Relaxed surfaces of Ni7FeN (P1)

Miller indices refer to the conventional cell with roughly a = 4.4 Å, b = 4.4 Å, c = 16.5 Å, alpha = 90.0°, beta = 90.0°, gamma = 120.0°. A slab's termination, or an adsorbate's site, needn't be the most stable one. Unless it was free, the lattice is the bulk crystal's, which may come from another functional.

A (001) slab (6 Fe, 6 N and 42 Ni atoms, net moment 1 μB), relaxed in r2SCAN with the first 39 atoms held:
54
Lattice="4.3787 0 0 2.1882 3.8104 0 0 0 46.3435" pbc="T T F"
Ni 3.684 1.263 11.52
Ni 5.845 2.563 11.516
Ni 3.643 3.795 11.517
Ni 0.006 0.001 13.518
Ni 4.385 2.536 13.508
Fe 2.202 1.27 13.55
Ni 5.105 1.269 15.511
Ni 2.912 2.556 15.508
Ni 5.101 3.793 15.509
Ni 1.456 0.005 17.527
Fe 3.669 1.268 17.493
Ni 1.453 2.532 17.525
Ni 4.285 0.005 19.502
Fe 2.075 1.271 19.507
Ni 4.283 2.538 19.514
Ni 4.985 1.265 21.528
Ni 2.833 2.563 21.527
Ni 5.033 3.793 21.525
N 2.1 1.268 22.607
Ni 3.566 1.25 23.748
Ni 5.756 2.556 23.737
Ni 3.538 3.809 23.74
N 4.286 2.541 24.852
Ni 5.006 1.251 25.96
Ni 2.817 2.555 25.968
Ni 5.035 3.807 25.968
N 2.095 1.267 27.094
Ni 3.577 1.261 28.187
Ni 5.738 2.561 28.183
Ni 3.536 3.792 28.184
Fe 2.095 1.267 30.217
Ni 4.278 2.534 30.175
Ni 6.466 3.809 30.185
Ni 4.998 1.267 32.178
Ni 2.805 2.554 32.175
Ni 4.994 3.791 32.176
Ni 1.349 0.003 34.194
Fe 3.562 1.266 34.16
Ni 5.725 2.529 34.192
Ni 1.438 0.05 7.162
Ni 3.64 1.215 7.164
Ni 1.533 2.551 7.161
N 4.39 2.543 8.084
Ni 0.725 1.263 9.312
Ni 2.935 2.56 9.319
Ni 5.137 3.798 9.318
N 2.202 1.269 10.411
Fe 1.97 1.268 36.171
Ni 4.18 2.538 36.177
Ni 6.369 3.807 36.177
Ni 4.872 1.268 38.197
Ni 2.733 2.564 38.2
Ni 4.922 3.783 38.199
N 1.988 1.268 39.061

A (001) slab (6 Fe, 6 N and 42 Ni atoms, net moment 1.3 μB), relaxed in r2SCAN with the first 39 atoms held:
54
Lattice="4.3787 0 0 2.1882 3.8104 0 0 0 46.3482" pbc="T T F"
Ni 5.105 1.269 12.153
Ni 2.912 2.556 12.151
Ni 5.101 3.793 12.152
Fe 3.669 1.268 14.136
Ni 1.456 0.005 14.17
Ni 1.453 2.532 14.168
Ni 4.285 0.005 16.145
Fe 2.075 1.271 16.15
Ni 4.283 2.538 16.157
Ni 4.985 1.265 18.171
Ni 2.833 2.563 18.17
Ni 5.033 3.793 18.168
N 2.1 1.268 19.249
Ni 3.566 1.25 20.391
Ni 5.756 2.556 20.38
Ni 3.538 3.809 20.383
N 4.286 2.541 21.495
Ni 5.006 1.251 22.603
Ni 2.817 2.555 22.611
Ni 5.035 3.807 22.611
N 2.095 1.267 23.737
Ni 3.577 1.261 24.83
Ni 5.738 2.561 24.826
Ni 3.536 3.792 24.827
Ni 4.278 2.534 26.818
Ni 6.466 3.809 26.827
Fe 2.095 1.267 26.86
Ni 4.998 1.267 28.82
Ni 2.805 2.554 28.818
Ni 4.994 3.791 28.819
Ni 1.349 0.003 30.837
Fe 3.562 1.266 30.803
Ni 5.725 2.529 30.835
Ni 4.178 0.002 32.812
Fe 1.968 1.269 32.817
Ni 4.176 2.536 32.824
Ni 4.878 1.263 34.838
Ni 2.726 2.561 34.837
Ni 4.926 3.791 34.835
N 2.198 1.267 7.292
Ni 3.691 1.268 8.156
Ni 5.835 2.564 8.154
Ni 3.646 3.782 8.155
Ni 0.005 0 10.154
Fe 2.204 1.268 10.198
Ni 4.383 2.536 10.155
N 1.993 1.266 35.936
Ni 3.467 1.256 37.041
Ni 5.636 2.554 37.032
Ni 3.436 3.794 37.033
N 4.181 2.538 38.266
Ni 2.755 0.044 39.19
Ni 4.931 1.211 39.186
Ni 2.66 2.547 39.19
